Relaxed point defects in TiSi2O6 (C2)

Each is one defect in a periodic cell, named by the atoms that it adds and removes. Nearby atoms may have rearranged, and its site needn't be the most stable one. Unless it was free, the lattice is the bulk crystal's, which may come from another functional.

One O vacancy (O47Si16Ti8, charge +2), loosely relaxed in r2SCAN:
71
Lattice="9.2713 0 -5.5276 9.3436 0 5.7375 -0.0361 -9.8225 -5.6325" pbc="T T T"
O 7.237 -9.496 -8.722
O 6.764 -7.019 -7.966
O 11.417 -9.448 -7.932
Si 6.883 -8.549 -7.462
O 14.706 -9.2 -6.767
O 5.504 -9.033 -6.759
O 12.683 -6.172 -6.385
O 8.138 -3.766 -6.41
O 8.071 -8.659 -6.342
Ti 4.662 -5.038 -5.678
Ti 9.322 -2.673 -5.576
Ti 13.999 -5.183 -5.431
O 1.129 -8.695 -4.781
O 5.894 -5.987 -4.751
Ti 8.637 -8.668 -4.657
O 10.604 -3.643 -4.746
O 10.426 -8.711 -4.577
O 15.218 -6.2 -4.602
O 3.768 -8.847 -4.42
O 3.686 -4.121 -4.429
O 8.427 -1.659 -4.385
O 13.052 -8.964 -4.338
O 13.153 -4.136 -4.262
O 8.263 -6.989 -4.072
Si 2.341 -8.558 -3.729
Si 11.711 -8.488 -3.581
Si 6.983 -6.116 -3.562
Si 11.763 -3.589 -3.616
Si 7.071 -1.183 -3.646
Si 16.427 -6.083 -3.51
O 7.234 -9.305 -3.181
O 2.336 -6.98 -3.222
O 11.841 -6.938 -3.157
O 11.971 -2.064 -3.111
O 7.391 -4.659 -2.989
O 16.535 -4.542 -3.034
O 2.052 -4.437 -2.448
O 6.725 -2.157 -2.396
O 6.327 -6.974 -2.329
O 11.356 -4.495 -2.335
O 16.315 -2.049 -2.285
O 11.427 -9.368 -2.245
Si 2.617 -5.877 -2.163
Si 2.245 -1.087 -1.871
Si 6.726 -8.451 -1.81
Si 11.567 -6.024 -1.842
Si 6.91 -3.646 -1.813
Si 11.557 -1.171 -1.829
Si 16.287 -3.592 -1.749
O 0.828 -1.619 -1.314
O 10.096 -1.634 -1.274
O 5.51 -4.165 -1.165
O 10.248 -6.541 -1.057
O 14.854 -3.912 -1.069
O 7.989 -8.453 -0.816
O 12.852 -6.089 -0.845
O 3.381 -1.205 -0.721
O 8.015 -3.589 -0.615
O 12.636 -1.335 -0.631
Ti 9.264 -2.486 0.045
Ti 9.321 -7.585 0.082
Ti 4.619 -0.179 0.078
Ti 13.898 -0.309 0.179
O 10.446 -3.408 1.04
O 5.782 -1.212 1.046
O 15.165 -1.239 1.054
O 8.447 -1.105 1.081
O 8.543 -6.529 1.315
Si 11.745 -3.438 1.993
Si 7.068 -1.077 1.985
O 12.056 -1.976 2.579

One O vacancy (O47Si16Ti8, charge +1, atomic moments summing to 0.5 μB), loosely relaxed in r2SCAN:
71
Lattice="9.2713 0 -5.5276 9.3436 0 5.7375 -0.0361 -9.8225 -5.6325" pbc="T T T"
O 7.195 -9.498 -8.697
O 11.342 -9.481 -7.926
O 6.757 -7.013 -7.938
Si 6.857 -8.544 -7.435
O 14.717 -9.221 -6.756
O 5.48 -9.01 -6.718
O 12.767 -6.181 -6.41
O 8.132 -3.762 -6.413
O 8.054 -8.678 -6.331
Ti 9.304 -2.655 -5.58
Ti 13.959 -5.222 -5.423
O 1.131 -8.737 -4.794
O 5.892 -5.937 -4.755
Ti 8.628 -8.66 -4.65
O 10.569 -3.595 -4.714
O 15.199 -6.245 -4.577
O 10.411 -8.723 -4.53
O 3.732 -8.901 -4.369
O 8.382 -1.646 -4.396
O 13.043 -8.932 -4.324
O 13.114 -4.173 -4.224
O 8.239 -6.985 -4.079
Si 2.3 -8.535 -3.685
Si 11.703 -8.467 -3.557
Si 6.961 -6.107 -3.559
Si 11.743 -3.596 -3.599
Si 7.042 -1.187 -3.621
Si 16.418 -6.114 -3.515
O 7.221 -9.315 -3.191
O 2.261 -7.011 -3.166
O 11.823 -6.916 -3.139
O 16.595 -4.565 -3.069
O 11.995 -2.078 -3.086
O 7.383 -4.664 -2.964
O 2.311 -4.452 -2.541
Si 3.153 -5.862 -2.448
O 6.732 -2.166 -2.367
O 6.336 -6.993 -2.331
O 11.292 -4.487 -2.318
O 16.338 -2.072 -2.313
O 11.448 -9.331 -2.203
Si 2.239 -1.068 -1.872
Si 6.728 -8.466 -1.809
Si 11.536 -6.008 -1.822
Si 6.896 -3.661 -1.779
Si 16.314 -3.621 -1.789
Si 11.542 -1.183 -1.821
O 10.097 -1.694 -1.267
O 0.819 -1.585 -1.3
O 14.869 -3.963 -1.163
O 5.507 -4.166 -1.127
O 10.222 -6.549 -1.05
O 7.998 -8.492 -0.829
O 12.817 -6.061 -0.823
O 3.384 -1.22 -0.734
O 8.015 -3.615 -0.592
O 12.622 -1.299 -0.618
Ti 13.996 -4.992 0.04
Ti 9.327 -7.626 0.088
Ti 9.264 -2.512 0.069
Ti 4.588 -0.183 0.105
Ti 13.879 -0.292 0.202
O 5.774 -1.226 1.041
O 13.053 -3.832 1.053
O 10.42 -3.411 1.09
O 15.121 -1.238 1.099
O 8.442 -1.099 1.07
O 8.519 -6.604 1.316
Si 11.791 -3.401 1.966
Si 7.065 -1.086 1.968
O 12.009 -1.905 2.541

One Ti vacancy (O48Si16Ti7, charge -4), loosely relaxed in r2SCAN:
71
Lattice="9.2713 0 -5.5276 9.3436 0 5.7375 -0.0361 -9.8225 -5.6325" pbc="T T T"
O 7.004 -9.444 -8.671
O 11.501 -9.438 -7.981
Si 11.513 -6.126 -7.495
Si 6.707 -8.454 -7.43
O 14.035 -8.702 -7.078
O 5.353 -8.915 -6.685
O 10.191 -6.594 -6.685
O 7.992 -8.573 -6.412
O 12.759 -6.123 -6.449
O 8.035 -3.531 -6.402
O 16.049 -9.252 -5.969
Ti 4.547 -5.199 -5.595
Ti 9.273 -7.631 -5.532
Ti 13.997 -5.195 -5.469
Ti 9.272 -2.523 -5.525
O 2.494 -9.251 -5.094
O 10.549 -8.58 -4.653
O 5.788 -6.121 -4.612
O 15.253 -6.114 -4.599
O 10.503 -3.535 -4.645
O 13.188 -8.918 -4.366
O 8.357 -6.595 -4.376
O 3.688 -4.117 -4.414
O 13.081 -4.088 -4.36
O 8.393 -1.512 -4.323
O 4.508 -8.715 -3.972
O 17.888 -6.654 -3.828
Si 2.906 -8.575 -3.684
Si 11.829 -8.459 -3.629
Si 7.034 -6.124 -3.566
Si 11.752 -3.579 -3.591
Si 6.964 -1.113 -3.64
Si 16.5 -6.115 -3.461
O 2.562 -7.03 -3.269
O 12.06 -6.934 -3.152
O 7.037 -9.437 -3.079
O 7.278 -4.591 -3.084
O 16.479 -4.522 -2.972
O 11.996 -2.081 -3.026
O 11.527 -9.447 -2.388
O 1.999 -4.593 -2.449
O 6.777 -2.109 -2.36
O 6.714 -7.028 -2.264
O 11.425 -4.52 -2.344
O 15.895 -2.084 -2.299
O 15.812 -6.93 -2.167
Si 11.386 -6.113 -1.855
Si 2.307 -1.117 -1.894
Si 6.365 -8.57 -1.848
Si 6.938 -3.618 -1.837
Si 11.711 -1.108 -1.752
Si 16.138 -3.579 -1.728
O 9.993 -6.632 -1.478
O 0.882 -1.522 -1.205
O 5.584 -4.116 -1.125
O 14.804 -4.092 -0.97
O 10.305 -1.542 -1.034
O 3.552 -1.33 -0.919
O 8.171 -3.616 -0.788
O 12.638 -6.124 -0.723
O 12.92 -1.205 -0.699
Ti 14.198 -0.035 0.043
Ti 9.309 -2.555 0.103
Ti 4.418 -0.038 0.165
O 5.701 -1.208 0.9
O 10.442 -3.621 0.995
O 15.066 -1.332 1.12
O 8.316 -1.538 1.24
Si 11.678 -3.62 2.04
Si 6.907 -1.108 1.956
O 11.838 -2.111 2.562

One interstitial O atom (O49Si16Ti8, charge -2), loosely relaxed in r2SCAN:
73
Lattice="9.2713 0 -5.5276 9.3436 0 5.7375 -0.0361 -9.8225 -5.6325" pbc="T T T"
O 7.068 -9.52 -8.703
O 6.743 -7.013 -7.997
O 11.324 -9.466 -7.921
Si 6.81 -8.526 -7.454
Si 11.493 -6.08 -7.338
O 10.055 -6.616 -6.811
O 5.448 -8.936 -6.692
O 14.926 -9.066 -6.603
O 8.03 -8.675 -6.397
O 8.085 -3.741 -6.307
O 12.552 -6.089 -6.135
Ti 9.265 -7.657 -5.565
Ti 4.632 -5.142 -5.647
Ti 9.303 -2.73 -5.412
Ti 13.714 -4.98 -5.216
O 12.936 -3.385 -4.879
O 10.496 -8.754 -4.831
O 5.867 -6.199 -4.817
O 1.276 -8.49 -4.726
O 10.481 -3.72 -4.564
O 15.12 -6.013 -4.517
O 3.768 -4.173 -4.371
O 3.836 -9.041 -4.298
O 8.428 -6.602 -4.349
O 13.057 -8.95 -4.205
O 8.375 -1.676 -4.238
Si 7.031 -6.11 -3.692
Si 11.579 -8.56 -3.628
Si 2.458 -8.507 -3.633
Si 11.845 -3.654 -3.557
Si 6.981 -1.235 -3.566
Si 16.376 -6.031 -3.537
O 12.768 -5.071 -3.317
O 7.335 -9.492 -3.126
O 11.447 -7.074 -3.107
O 7.161 -4.591 -3.147
O 2.72 -7.022 -3.042
O 12.012 -2.098 -2.973
O 16.626 -4.542 -2.938
O 11.188 -9.554 -2.414
O 6.659 -7.066 -2.442
O 2.017 -4.59 -2.403
O 6.601 -2.181 -2.308
O 10.981 -4.287 -2.165
O 16.15 -2.082 -2.229
Si 11.642 -5.805 -2.056
Si 6.978 -8.538 -1.856
Si 2.191 -1.19 -1.912
Si 6.779 -3.73 -1.811
Si 11.554 -1.166 -1.757
Si 16.262 -3.603 -1.681
O 5.46 -4.287 -1.12
O 0.884 -1.702 -1.125
O 10.153 -1.621 -1.091
O 10.368 -6.401 -1.003
O 14.853 -3.996 -1.003
O 8.246 -8.486 -0.866
O 12.841 -6.062 -0.913
O 3.456 -1.077 -0.918
O 8.038 -3.759 -0.779
O 12.722 -1.155 -0.617
Ti 9.454 -7.447 0.049
Ti 9.344 -2.796 0.015
Ti 4.68 -0.254 0.096
Ti 13.973 -0.18 0.231
O 5.965 -1.244 0.923
O 10.545 -3.751 0.971
O 15.115 -1.295 1.085
O 8.463 -6.492 1.247
O 8.529 -1.725 1.248
Si 7.193 -1.192 1.979
Si 11.741 -3.678 2.056
O 11.916 -2.16 2.584

One interstitial O atom (O49Si16Ti8, charge -1, atomic moments summing to 0.9 μB), loosely relaxed in r2SCAN:
73
Lattice="9.2713 0 -5.5276 9.3436 0 5.7375 -0.0361 -9.8225 -5.6325" pbc="T T T"
O 7.183 -9.45 -8.736
O 11.377 -9.517 -7.906
Si 6.794 -8.502 -7.479
Si 11.51 -6.081 -7.387
O 5.449 -9.021 -6.755
O 10.102 -6.569 -6.757
O 14.743 -9.009 -6.681
O 8.006 -8.559 -6.404
O 8.075 -3.758 -6.341
O 12.653 -6.112 -6.249
Ti 4.62 -5.153 -5.606
Ti 9.27 -7.604 -5.539
Ti 13.851 -5.019 -5.398
Ti 9.312 -2.764 -5.446
O 12.925 -3.376 -4.997
O 10.495 -8.653 -4.721
O 1.208 -8.625 -4.7
O 5.865 -6.163 -4.745
O 15.228 -6.066 -4.712
O 10.496 -3.762 -4.572
O 3.797 -9.05 -4.366
O 3.784 -4.125 -4.376
O 8.449 -6.561 -4.317
O 8.437 -1.647 -4.301
O 13.064 -8.961 -4.204
Si 2.435 -8.563 -3.643
Si 11.634 -8.528 -3.568
Si 7.06 -6.069 -3.649
O 13.2 -4.752 -3.552
Si 11.863 -3.696 -3.597
Si 7.063 -1.157 -3.62
Si 16.323 -6.049 -3.54
O 7.248 -4.54 -3.151
O 7.26 -9.461 -3.084
O 2.636 -7.047 -3.105
O 11.671 -7.017 -3.022
O 16.538 -4.545 -2.974
O 11.994 -2.174 -2.965
O 6.704 -7.008 -2.377
O 2.048 -4.578 -2.426
O 6.696 -2.096 -2.352
O 11.242 -9.502 -2.335
O 15.902 -6.996 -2.28
O 11.15 -4.499 -2.266
O 16.104 -2.084 -2.203
Si 6.852 -3.637 -1.856
Si 2.193 -1.187 -1.911
Si 6.866 -8.517 -1.82
Si 11.43 -6.003 -1.774
Si 16.223 -3.616 -1.687
Si 11.567 -1.224 -1.747
O 5.484 -4.17 -1.233
O 0.878 -1.725 -1.152
O 10.151 -1.66 -1.093
O 10.123 -6.53 -0.959
O 14.831 -4.041 -0.987
O 3.456 -1.174 -0.905
O 12.713 -6.1 -0.765
O 8.045 -3.701 -0.752
O 8.043 -8.585 -0.708
O 12.717 -1.241 -0.593
Ti 9.313 -2.729 0.09
Ti 4.676 -0.287 0.07
Ti 9.295 -7.619 0.191
Ti 13.945 -0.192 0.212
O 10.543 -3.747 0.949
O 5.945 -1.253 0.946
O 15.191 -1.205 1.041
O 8.521 -1.653 1.321
O 8.474 -6.586 1.416
Si 11.74 -3.647 2.037
Si 7.15 -1.166 2.027
O 11.884 -2.117 2.544

One interstitial Ti atom (O48Si16Ti9, charge +4), loosely relaxed in r2SCAN:
73
Lattice="9.2713 0 -5.5276 9.3436 0 5.7375 -0.0361 -9.8225 -5.6325" pbc="T T T"
O 10.017 -8.767 -9.77
O 7.238 -9.519 -8.768
O 6.803 -6.978 -7.968
O 11.262 -9.52 -7.92
Si 6.912 -8.479 -7.493
Si 11.459 -5.966 -7.447
O 8.491 -8.763 -6.915
O 14.64 -9.053 -6.756
O 10.111 -6.452 -6.664
O 5.754 -9.019 -6.581
O 12.691 -6.117 -6.425
O 8.042 -3.549 -6.235
Ti 4.618 -5.109 -5.58
Ti 9.395 -7.598 -5.52
Ti 13.927 -5.185 -5.475
Ti 9.362 -2.639 -5.466
O 10.655 -8.58 -4.728
O 5.795 -6.174 -4.723
O 3.483 -9.019 -4.576
O 10.492 -3.693 -4.595
O 15.16 -6.119 -4.525
O 8.322 -6.745 -4.397
O 3.748 -4.049 -4.396
O 13.083 -4.151 -4.263
O 13.213 -9.049 -4.194
O 8.627 -1.45 -3.997
Si 2.324 -8.478 -3.666
Si 7.003 -6.112 -3.661
Si 6.98 -1.261 -3.671
Si 11.808 -8.506 -3.561
Si 16.392 -5.968 -3.502
Si 11.736 -3.697 -3.538
O 2.432 -6.978 -3.19
O 7.263 -4.581 -3.176
O 7.185 -9.41 -3.141
O 11.931 -6.972 -3.089
O 11.939 -2.149 -3.021
O 16.649 -4.494 -2.913
Ti 9.285 -0.068 -2.711
O 1.93 -4.492 -2.509
O 6.647 -2.151 -2.399
O 11.397 -9.409 -2.281
O 6.646 -6.974 -2.334
O 11.316 -4.578 -2.247
O 16.102 -2.03 -2.191
Si 6.772 -8.508 -1.861
Si 6.846 -3.7 -1.884
Si 2.282 -1.124 -1.92
Si 11.574 -6.11 -1.762
Si 16.222 -3.552 -1.661
Si 11.6 -1.261 -1.75
O 9.952 -1.449 -1.428
O 5.497 -4.15 -1.159
O 0.961 -1.56 -1.059
O 10.256 -6.743 -1.024
O 14.832 -4.049 -1.025
O 3.592 -1.251 -0.961
O 8.091 -3.701 -0.827
O 7.926 -8.581 -0.694
O 12.782 -6.172 -0.7
O 12.588 -1.287 -0.525
Ti 9.216 -2.64 0.04
Ti 9.184 -7.6 0.1
Ti 4.656 -0.241 0.054
Ti 13.962 -0.259 0.159
O 10.54 -3.545 0.813
O 15.332 -1.291 0.844
O 5.715 -1.253 1.07
O 8.469 -6.455 1.244
O 8.346 -1.562 1.16
Si 11.703 -3.55 1.977
Si 7.028 -1.126 2.025
O 11.825 -2.029 2.507

One interstitial Ti atom (O48Si16Ti9, charge +3, atomic moments summing to 0.9 μB), loosely relaxed in r2SCAN:
73
Lattice="9.2713 0 -5.5276 9.3436 0 5.7375 -0.0361 -9.8225 -5.6325" pbc="T T T"
O 10.091 -8.76 -9.897
O 7.19 -9.492 -8.745
O 6.748 -6.965 -7.969
O 11.316 -9.531 -7.931
Si 6.861 -8.466 -7.474
Si 11.467 -5.99 -7.45
O 14.656 -9.049 -6.753
O 8.391 -8.708 -6.824
O 10.114 -6.466 -6.675
O 5.674 -8.987 -6.579
O 12.695 -6.125 -6.417
O 8.043 -3.572 -6.252
Ti 4.617 -5.114 -5.582
Ti 9.37 -7.596 -5.525
Ti 13.925 -5.176 -5.481
Ti 9.331 -2.62 -5.457
O 10.634 -8.58 -4.729
O 5.797 -6.171 -4.717
O 3.532 -9.004 -4.567
O 10.492 -3.672 -4.6
O 15.154 -6.12 -4.542
O 8.33 -6.72 -4.381
O 3.752 -4.057 -4.397
O 13.08 -4.145 -4.269
O 13.198 -9.042 -4.197
O 8.6 -1.452 -4.078
Si 2.328 -8.493 -3.686
Si 7.005 -6.106 -3.652
Si 7.005 -1.232 -3.667
Si 11.792 -8.511 -3.57
Si 16.383 -5.983 -3.509
Si 11.731 -3.68 -3.543
O 2.46 -6.991 -3.189
O 7.254 -4.576 -3.168
O 7.199 -9.418 -3.14
O 11.925 -6.977 -3.094
O 11.959 -2.148 -3.01
O 16.625 -4.5 -2.928
Ti 9.296 0.001 -2.648
O 1.955 -4.505 -2.497
O 6.644 -2.136 -2.403
O 11.382 -9.416 -2.291
O 6.651 -6.981 -2.333
O 11.324 -4.579 -2.26
O 16.102 -2.037 -2.195
Si 6.788 -8.516 -1.858
Si 6.851 -3.675 -1.884
Si 2.266 -1.131 -1.922
Si 11.568 -6.109 -1.77
Si 16.222 -3.559 -1.666
Si 11.617 -1.259 -1.731
O 10.018 -1.514 -1.357
O 5.501 -4.14 -1.161
O 0.944 -1.574 -1.08
O 10.245 -6.725 -1.042
O 14.831 -4.053 -1.025
O 3.57 -1.258 -0.958
O 8.087 -3.694 -0.824
O 7.943 -8.59 -0.701
O 12.78 -6.17 -0.709
O 12.643 -1.302 -0.528
Ti 9.243 -2.645 0.033
Ti 9.213 -7.617 0.104
Ti 4.646 -0.255 0.058
Ti 13.975 -0.253 0.166
O 10.538 -3.582 0.831
O 15.316 -1.284 0.871
O 5.733 -1.258 1.064
O 8.362 -1.578 1.17
O 8.462 -6.478 1.254
Si 11.704 -3.563 1.982
Si 7.044 -1.133 2.02
O 11.825 -2.039 2.506

One interstitial Si atom (O48Si17Ti8, charge +4), loosely relaxed in r2SCAN:
73
Lattice="9.2713 0 -5.5276 9.3436 0 5.7375 -0.0361 -9.8225 -5.6325" pbc="T T T"
O 7.24 -9.445 -8.718
O 6.766 -7.008 -7.909
O 11.154 -9.469 -7.832
Si 6.846 -8.552 -7.427
Si 11.605 -6.18 -7.198
O 14.894 -9.067 -6.79
O 5.408 -9.044 -6.809
O 8.265 -3.57 -6.665
O 10.202 -6.633 -6.6
O 7.987 -8.665 -6.275
O 12.681 -6.042 -5.894
Ti 9.328 -2.539 -5.671
Ti 4.709 -5.222 -5.567
Ti 9.201 -7.656 -5.448
O 10.849 -3.488 -5.024
O 13.077 -8.52 -4.692
Si 13.304 -6.834 -4.611
O 5.813 -6.32 -4.648
O 3.508 -9.166 -4.469
O 1.059 -8.218 -4.51
O 10.391 -8.705 -4.446
O 3.72 -4.263 -4.396
O 8.403 -1.679 -4.398
O 8.435 -6.485 -4.347
O 14.735 -6.348 -4.262
O 13.201 -3.824 -4.318
Si 11.724 -8.589 -3.631
Si 2.325 -8.518 -3.551
Si 7.036 -6.098 -3.603
Si 11.731 -3.471 -3.634
Si 7.087 -1.137 -3.612
Si 16.188 -6.083 -3.498
O 12.119 -6.935 -3.308
O 7.389 -9.473 -3.171
O 7.07 -4.555 -3.122
O 16.317 -4.542 -3.061
O 11.788 -2.022 -2.989
O 2.852 -7.114 -2.861
O 11.299 -4.58 -2.556
O 11.961 -9.541 -2.38
O 6.884 -7.022 -2.283
O 6.759 -2.068 -2.333
O 15.895 -2.048 -2.241
O 2.44 -4.567 -2.124
Si 2.326 -1.243 -1.98
Si 7.063 -8.569 -1.875
Si 11.587 -6.008 -1.882
Si 6.834 -3.603 -1.847
Si 16.201 -3.572 -1.766
Si 11.415 -1.161 -1.668
O 10.284 -6.728 -1.324
O 0.907 -1.356 -1.253
O 5.326 -3.915 -1.201
O 12.865 -6.079 -0.937
O 10.17 -1.835 -0.9
O 3.515 -1.7 -0.878
O 14.999 -4.061 -0.806
O 8.219 -8.719 -0.747
O 7.976 -3.809 -0.725
Ti 3.72 -3.713 -0.573
O 12.687 -1.168 -0.633
Ti 4.611 -0.256 0.035
Ti 14.076 -0.256 0.002
Ti 9.258 -7.479 0.06
Ti 9.25 -2.928 0.223
O 5.856 -1.124 0.931
O 8.098 -6.458 1.003
O 15.134 -1.14 1.116
O 10.392 -4.026 1.222
O 8.406 -1.824 1.343
Si 7.093 -1.166 2.007
Si 11.732 -3.784 2.073
O 11.849 -2.222 2.499

One interstitial Si atom (O48Si17Ti8, charge +3, atomic moments summing to 0.9 μB), loosely relaxed in r2SCAN:
73
Lattice="9.2713 0 -5.5276 9.3436 0 5.7375 -0.0361 -9.8225 -5.6325" pbc="T T T"
O 7.422 -9.408 -8.664
O 11.317 -9.683 -7.98
O 6.801 -6.992 -7.842
Si 6.898 -8.545 -7.395
Si 11.594 -6.256 -7.282
O 5.449 -9.092 -6.885
O 14.791 -9.021 -6.914
O 8.339 -3.556 -6.651
O 10.205 -6.72 -6.649
O 7.972 -8.663 -6.182
O 12.675 -6.051 -6.017
Ti 13.985 -9.808 -5.557
Ti 4.695 -5.12 -5.562
Ti 9.382 -2.499 -5.647
Ti 9.195 -7.617 -5.412
O 10.925 -3.417 -4.936
O 13.041 -8.293 -4.663
O 5.771 -6.26 -4.659
O 3.571 -9.179 -4.592
O 1.04 -8.416 -4.524
Si 13.209 -6.346 -4.454
O 10.363 -8.603 -4.366
O 8.412 -6.368 -4.397
O 3.739 -4.144 -4.384
O 8.391 -1.665 -4.417
O 14.779 -6.402 -4.234
O 12.956 -4.62 -4.117
Si 2.374 -8.636 -3.639
Si 11.753 -8.481 -3.626
Si 7.012 -6.041 -3.627
Si 7.108 -1.048 -3.623
Si 16.196 -6.103 -3.462
Si 11.706 -3.695 -3.512
O 7.372 -9.455 -3.223
O 12.035 -6.841 -3.184
O 7.014 -4.506 -3.132
O 16.374 -4.556 -3.043
O 2.818 -7.21 -2.94
O 12.186 -2.324 -2.836
O 11.975 -9.52 -2.433
O 10.934 -4.609 -2.427
O 6.704 -2.012 -2.393
O 6.897 -7.01 -2.338
O 16.021 -2.053 -2.294
O 2.327 -4.649 -2.234
Si 2.335 -1.203 -1.979
Si 6.995 -8.564 -1.93
Si 6.768 -3.54 -1.863
Si 11.432 -5.999 -1.768
Si 16.278 -3.56 -1.766
Si 11.627 -1.302 -1.678
O 10.215 -6.84 -1.202
O 5.318 -3.868 -1.177
O 0.925 -1.279 -1.195
O 10.299 -1.932 -1.017
O 12.743 -5.908 -0.868
O 3.526 -1.647 -0.916
O 15.055 -4.016 -0.81
O 7.96 -3.727 -0.779
O 8.083 -8.766 -0.74
Ti 3.633 -3.89 -0.613
O 12.748 -1.102 -0.507
Ti 4.66 -0.331 -0.05
Ti 9.188 -7.626 0.128
Ti 9.286 -2.907 0.133
O 5.908 -1.193 0.878
O 8.137 -6.517 1.082
O 10.403 -4.039 1.11
O 15.172 -0.864 1.115
O 8.495 -1.752 1.256
Si 7.153 -1.163 1.94
Si 11.684 -3.773 2.046
O 11.712 -2.227 2.523

O in place of one Ti atom (O49Si16Ti7, charge +2, atomic moments summing to 1.7 μB), loosely relaxed in r2SCAN:
72
Lattice="9.2713 0 -5.5276 9.3436 0 5.7375 -0.0361 -9.8225 -5.6325" pbc="T T T"
O 7.246 -9.549 -8.815
O 11.006 -9.464 -8.361
O 6.904 -7.075 -8.173
Si 6.955 -8.582 -7.564
Si 11.554 -6.015 -7.407
O 5.544 -8.963 -6.856
O 10.205 -6.518 -6.682
O 14.61 -8.843 -6.608
O 8.13 -8.637 -6.452
O 8.164 -3.854 -6.485
O 12.806 -6.143 -6.376
Ti 4.654 -5.217 -5.58
Ti 9.289 -7.583 -5.537
Ti 9.306 -2.857 -5.501
Ti 14.037 -5.213 -5.435
O 1.173 -8.125 -5.209
O 15.524 -6.211 -4.866
O 3.534 -8.921 -4.683
O 10.424 -8.622 -4.587
O 5.774 -6.233 -4.59
O 3.797 -4.055 -4.493
O 10.517 -3.822 -4.543
O 8.272 -1.806 -4.456
O 8.385 -6.527 -4.386
O 13.118 -4.291 -4.153
O 12.991 -8.854 -4.125
Si 2.292 -8.359 -3.856
Si 16.598 -6.135 -3.683
Si 6.953 -1.211 -3.728
Si 7.053 -6.088 -3.595
Si 11.754 -3.682 -3.499
Si 11.557 -8.519 -3.434
O 2.562 -6.948 -3.187
O 7.173 -4.561 -3.091
O 16.754 -4.629 -3.146
O 11.916 -2.121 -3.078
O 7.258 -9.537 -2.883
O 11.499 -7.032 -2.792
O 2.135 -4.506 -2.438
O 6.584 -2.105 -2.425
O 6.833 -7.025 -2.289
O 16.039 -2.253 -2.312
O 11.278 -9.528 -2.208
O 11.401 -4.511 -2.122
Si 11.391 -1.056 -1.968
Si 2.272 -1.228 -1.881
Si 16.297 -3.775 -1.825
Si 6.817 -3.593 -1.843
Si 6.768 -8.526 -1.736
Si 11.439 -6.021 -1.553
O 10.05 -1.588 -1.238
O 14.952 -4.376 -1.144
O 5.459 -4.058 -1.085
O 0.981 -1.814 -1.111
O 3.568 -1.3 -0.901
O 8.035 -3.606 -0.773
O 12.53 -0.852 -0.83
O 9.956 -5.971 -0.701
O 12.66 -6.255 -0.537
O 7.704 -8.765 -0.372
Ti 4.679 -0.164 -0.032
Ti 9.292 -2.606 0.054
Ti 13.778 -0.082 0.226
O 9.477 -7.191 0.313
O 10.538 -3.589 0.956
O 15.028 -1.166 0.991
O 5.838 -1.049 1.029
O 8.44 -1.569 1.267
O 9.046 -6.579 1.523
Si 11.782 -3.587 1.996
Si 7.09 -1.171 2.057
O 11.965 -2.058 2.507

O in place of one Ti atom (O49Si16Ti7, charge -4), loosely relaxed in r2SCAN:
72
Lattice="9.2713 0 -5.5276 9.3436 0 5.7375 -0.0361 -9.8225 -5.6325" pbc="T T T"
O 7 -9.525 -8.694
O 11.488 -9.418 -7.997
O 6.662 -6.98 -7.97
Si 6.776 -8.506 -7.466
Si 11.495 -6.111 -7.499
O 13.998 -8.721 -7.066
O 5.41 -8.864 -6.685
O 10.175 -6.59 -6.688
O 8.064 -8.665 -6.457
O 8.069 -3.61 -6.518
O 12.73 -6.12 -6.443
O 16.004 -9.27 -5.94
Ti 4.538 -5.193 -5.584
Ti 9.267 -2.608 -5.568
Ti 4.413 -9.819 -5.482
Ti 9.279 -7.66 -5.549
Ti 13.978 -5.188 -5.484
O 2.533 -9.202 -5.113
O 10.566 -8.572 -4.657
O 5.756 -6.115 -4.579
O 15.197 -6.13 -4.606
O 10.481 -3.605 -4.642
O 17.507 -7.213 -4.447
O 8.303 -6.68 -4.397
O 3.682 -4.092 -4.421
O 13.083 -4.04 -4.398
O 8.357 -1.6 -4.392
O 13.18 -8.977 -4.321
O 4.528 -8.691 -3.966
Si 2.923 -8.556 -3.684
Si 6.947 -1.185 -3.681
Si 11.827 -8.464 -3.61
Si 7.021 -6.163 -3.556
Si 16.551 -6.148 -3.568
Si 11.751 -3.575 -3.611
O 2.567 -7.014 -3.271
O 12.089 -6.942 -3.14
O 7.336 -4.642 -3.081
O 16.359 -4.538 -3.086
O 11.938 -2.06 -3.069
O 7.022 -9.459 -3.04
O 1.991 -4.575 -2.455
O 11.469 -9.433 -2.366
O 6.781 -2.167 -2.392
O 11.501 -4.506 -2.337
O 15.881 -2.114 -2.314
O 6.688 -7.052 -2.248
Si 11.406 -6.099 -1.859
Si 2.311 -1.105 -1.884
Si 6.33 -8.59 -1.825
Si 6.957 -3.664 -1.848
Si 16.124 -3.631 -1.796
Si 11.677 -1.097 -1.782
O 9.985 -6.576 -1.527
O 5.59 -4.16 -1.165
O 0.914 -1.563 -1.174
O 10.268 -1.523 -1.064
O 14.82 -4.136 -0.979
O 3.588 -1.277 -0.943
O 8.164 -3.63 -0.769
O 12.63 -6.141 -0.699
O 12.88 -1.22 -0.726
Ti 14.161 -0.069 0.048
Ti 9.296 -2.535 0.094
O 5.702 -1.186 0.891
O 10.448 -3.573 0.989
O 15.035 -1.39 1.093
O 8.31 -1.525 1.243
O 8.958 -6.129 1.963
Si 11.678 -3.593 2.04
Si 6.897 -1.115 1.962
O 11.852 -2.087 2.566
